Relaxed structures from a DFT study of these cases:
- dicarbonyl(methylcyclopentadienyl)(nitrosyl)molybdenum adsorbed on a full inhibitor layer of butanethiol (bound by BuSH → C4H9S* + ½ H2; 5.9 per nm²) on bare Mo(110)
- the reaction Mo(MeCp)(CO)2(NO) → O* + C8H7MoNO2* (Mo(MeCp)(CO)2(NO) = dicarbonyl(methylcyclopentadienyl)(nitrosyl)molybdenum) at a full inhibitor layer of butanethiol (bound by BuSH → C4H9S* + ½ H2; 5.9 per nm²) on bare Mo(110)
- the reaction [C4H9S]* + Mo(MeCp)(CO)2(NO) → [C4H9S]Mo(MeCp)(CO)(NO)* + CO (Mo(MeCp)(CO)2(NO) = dicarbonyl(methylcyclopentadienyl)(nitrosyl)molybdenum) at a full inhibitor layer of butanethiol (bound by BuSH → C4H9S* + ½ H2; 5.9 per nm²) on bare Mo(110)
- dicarbonyl(methylcyclopentadienyl)(nitrosyl)molybdenum adsorbed on a full inhibitor layer of butanethiol (bound by BuSH → C4H9S* + ½ H2; 5.9 per nm²), less one molecule per cell, on bare Mo(110)
- the reaction Mo(MeCp)(CO)2(NO) → O* + C8H7MoNO2* (Mo(MeCp)(CO)2(NO) = dicarbonyl(methylcyclopentadienyl)(nitrosyl)molybdenum) at a full inhibitor layer of butanethiol (bound by BuSH → C4H9S* + ½ H2; 5.9 per nm²), less one molecule per cell, on bare Mo(110)
- the reaction Mo(MeCp)(CO)2(NO) → Mo(MeCp)(CO)2(NO)* (between the inhibitors; Mo(MeCp)(CO)2(NO) = dicarbonyl(methylcyclopentadienyl)(nitrosyl)molybdenum) at a full inhibitor layer of butanethiol (bound by BuSH → C4H9S* + ½ H2; 5.9 per nm²), less one molecule per cell, on bare Mo(110)
- the reaction [C4H9S]* + Mo(MeCp)(CO)2(NO) → [C4H9S]Mo(MeCp)(CO)(NO)* + CO (Mo(MeCp)(CO)2(NO) = dicarbonyl(methylcyclopentadienyl)(nitrosyl)molybdenum) at a full inhibitor layer of butanethiol (bound by BuSH → C4H9S* + ½ H2; 5.9 per nm²), less one molecule per cell, on bare Mo(110)

They can include metastable forms and reference structures, such as a clean host or a free molecule. Learned potentials proposed many of the starting structures, and made any amorphous part.

A slab (C39H79Mo89NO2S8), relaxed in r2SCAN+rVV10 with the first 44 atoms held:
218
Lattice="12.9631 0 0 -6.1003 11.8623 0 0 0 32.5" pbc="T T F"
Mo 6.482 0 6
Mo 9.15 0.539 6
Mo 11.819 1.078 6
Mo 1.525 1.618 6
Mo 4.194 2.157 6
Mo 6.863 2.696 6
Mo 9.532 3.235 6
Mo -0.762 3.774 6
Mo 1.906 4.314 6
Mo 4.575 4.853 6
Mo 7.244 5.392 6
Mo -3.05 5.931 6
Mo -0.381 6.47 6
Mo 2.288 7.01 6
Mo 4.957 7.549 6
Mo 7.625 8.088 6
Mo -2.669 8.627 6
Mo 0 9.166 6
Mo 2.669 9.706 6
Mo 5.338 10.245 6
Mo -4.957 10.784 6
Mo -2.288 11.323 6
Mo 0 0 8.223
Mo 2.669 0.539 8.223
Mo 5.338 1.078 8.223
Mo 8.007 1.618 8.223
Mo 10.676 2.157 8.223
Mo 0.381 2.696 8.223
Mo 3.05 3.235 8.223
Mo 5.719 3.774 8.223
Mo 8.388 4.314 8.223
Mo -1.906 4.853 8.223
Mo 0.763 5.392 8.223
Mo 3.431 5.931 8.223
Mo 6.1 6.47 8.223
Mo 8.769 7.01 8.223
Mo -1.525 7.549 8.223
Mo 1.144 8.088 8.223
Mo 3.813 8.627 8.223
Mo 6.482 9.166 8.223
Mo -3.813 9.706 8.223
Mo -1.144 10.245 8.223
Mo 1.525 10.784 8.223
Mo 4.194 11.323 8.223
Mo 4.189 2.153 10.427
Mo 9.492 3.254 10.397
Mo 7.214 5.381 10.431
Mo -0.392 6.482 10.442
Mo 7.606 8.083 10.429
Mo -2.648 8.6 10.43
Mo 0.004 9.15 10.438
Mo -4.93 10.779 10.426
Mo -2.305 11.336 10.4
Mo 0.416 11.842 10.427
Mo 9.156 0.538 10.51
Mo 11.802 1.089 10.471
Mo 1.542 1.599 10.499
Mo 6.854 2.707 10.462
Mo -0.783 3.776 10.455
Mo 1.872 4.318 10.454
Mo 4.543 4.844 10.489
Mo -3.047 5.943 10.45
Mo 2.301 6.999 10.458
Mo 4.958 7.559 10.471
Mo 2.676 9.734 10.457
Mo 5.364 10.26 10.48
Mo 5.35 1.03 12.488
Mo -3.797 9.706 12.524
Mo -1.143 10.253 12.518
Mo 8.027 1.61 12.638
Mo 10.61 2.272 12.592
Mo 8.369 4.33 12.594
Mo -1.901 4.868 12.584
Mo 0.724 5.341 12.639
Mo 3.427 5.933 12.616
Mo 6.068 6.465 12.627
Mo 8.767 6.969 12.566
Mo 1.203 8.054 12.587
Mo 3.848 8.66 12.637
Mo 0.359 2.62 12.683
Mo 5.744 3.745 12.729
Mo 6.532 9.167 12.653
Mo 1.479 10.744 12.705
Mo -6.017 11.76 12.716
Mo 2.728 0.58 12.755
Mo 2.999 3.328 12.765
Mo -1.526 7.611 12.771
Mo 4.239 11.347 12.782
N 11.927 1.779 14.056
O 11.747 0.33 14.263
S 4.251 2.021 14.323
S -0.099 9.132 14.341
S -4.471 10.981 14.439
S 8.703 0.027 14.512
S 5.292 7.922 14.452
S 7.289 3.575 14.64
S 1.775 4.463 14.616
S -3.038 6.818 14.6
H 9.927 4.384 15.05
H 2.719 6.548 15.219
Mo -0.244 3.185 15.352
H 3.796 5.2 15.654
C 2.776 5.585 15.74
C 10.648 4.115 15.802
H 7.828 5.568 15.926
H 8.156 7.649 15.95
H -3.468 8.782 15.941
H -1.025 5.922 16.019
H 2.724 10.009 15.952
C 4.437 2.413 16.098
H 5.068 3.3 16.122
C 7.172 4.719 16.113
H 6.141 5.084 16.137
C -3.723 7.734 16.062
H -1.636 9.086 16.135
C -0.578 9.337 16.124
C 2.371 11.026 16.138
H 10.044 2.03 16.22
H 7.298 9.937 16.153
C -5.11 10.874 16.169
H -5.829 11.693 16.245
C 1.028 2.153 16.34
C -1.271 4.927 16.347
C 4.83 7.8 16.274
H 3.783 8.109 16.275
H -0.49 10.406 16.326
H 1.297 11.002 16.312
H 3.441 2.672 16.434
C 10.674 2.869 16.47
H 4.866 6.726 16.454
H 4.506 0.361 16.721
H 6.079 1.148 16.655
C 5.027 1.299 16.931
H 0.041 7.436 16.872
H 1.279 8.665 16.98
C 0.204 8.493 17.099
H 4.146 11.765 17.09
C 2.347 5.743 17.188
H 1.259 5.775 17.236
H -3.42 10.049 17.241
H -3.462 11.792 17.188
O 1.659 1.775 17.262
H 7.102 2.953 17.335
H 9.53 6.027 17.317
H 6.659 8.334 17.288
H 5.424 9.587 17.339
C -4.086 10.911 17.287
C 3.077 11.675 17.309
H 8.621 3.804 17.401
C 7.539 3.956 17.378
C -0.675 4.192 17.407
C -3.224 7.101 17.352
H -2.135 7.173 17.396
C 5.585 8.505 17.38
H 8.792 0.83 17.453
C -1.31 2.917 17.487
H 2.675 6.733 17.523
H 2.501 3.72 17.909
H 3.991 4.631 17.968
H 0.105 4.508 18.079
C 2.911 4.702 18.143
H 11.738 0.911 18.224
C 4.888 1.656 18.41
C -0.208 8.793 18.536
H 3.335 9.893 18.48
H 3.823 1.737 18.644
C 11.878 1.931 18.575
H 5.306 2.653 18.579
H 8.075 7.592 18.622
C -3.797 7.658 18.647
H -1.294 8.694 18.632
C -4.803 10.936 18.635
C 2.849 10.866 18.584
H -5.545 11.734 18.614
C 7.106 4.634 18.671
H 6.014 4.724 18.693
H 7.492 5.656 18.697
H 5.33 6.868 18.748
C 5.09 7.936 18.718
H 3.996 7.989 18.736
H -3.565 8.717 18.74
H 1.78 10.656 18.671
H 0.011 9.84 18.752
H 7.606 10.005 18.761
H -0.081 2.021 18.989
H 6.623 0.569 19.113
H -0.995 11.532 19.224
C 5.556 0.656 19.336
H 11.159 2.108 19.38
H 0.245 6.851 19.377
H 1.572 8.005 19.486
C 2.664 5.004 19.614
C 0.485 7.902 19.553
H 2.68 0.283 19.778
H 9.524 5.845 19.786
C -3.88 11.157 19.825
H 7.15 2.866 19.928
H 8.669 3.753 19.887
C 7.582 3.869 19.9
H 1.597 5.014 19.852
H 3.071 5.978 19.898
C -3.261 6.918 19.866
H 5.456 9.696 19.938
H -3.072 10.421 19.861
C 3.32 11.551 19.859
H 4.4 11.707 19.859
H 8.948 0.669 19.973
H -2.182 7.06 19.964
C 5.637 8.62 19.964
H 6.713 8.468 20.071
H 3.132 4.247 20.248
H 5.455 0.946 20.385
H 0.188 8.149 20.574
H 3.071 10.955 20.739
H 7.31 4.379 20.827
H -3.729 7.27 20.789
H -4.43 11.088 20.767
H 5.158 8.223 20.861
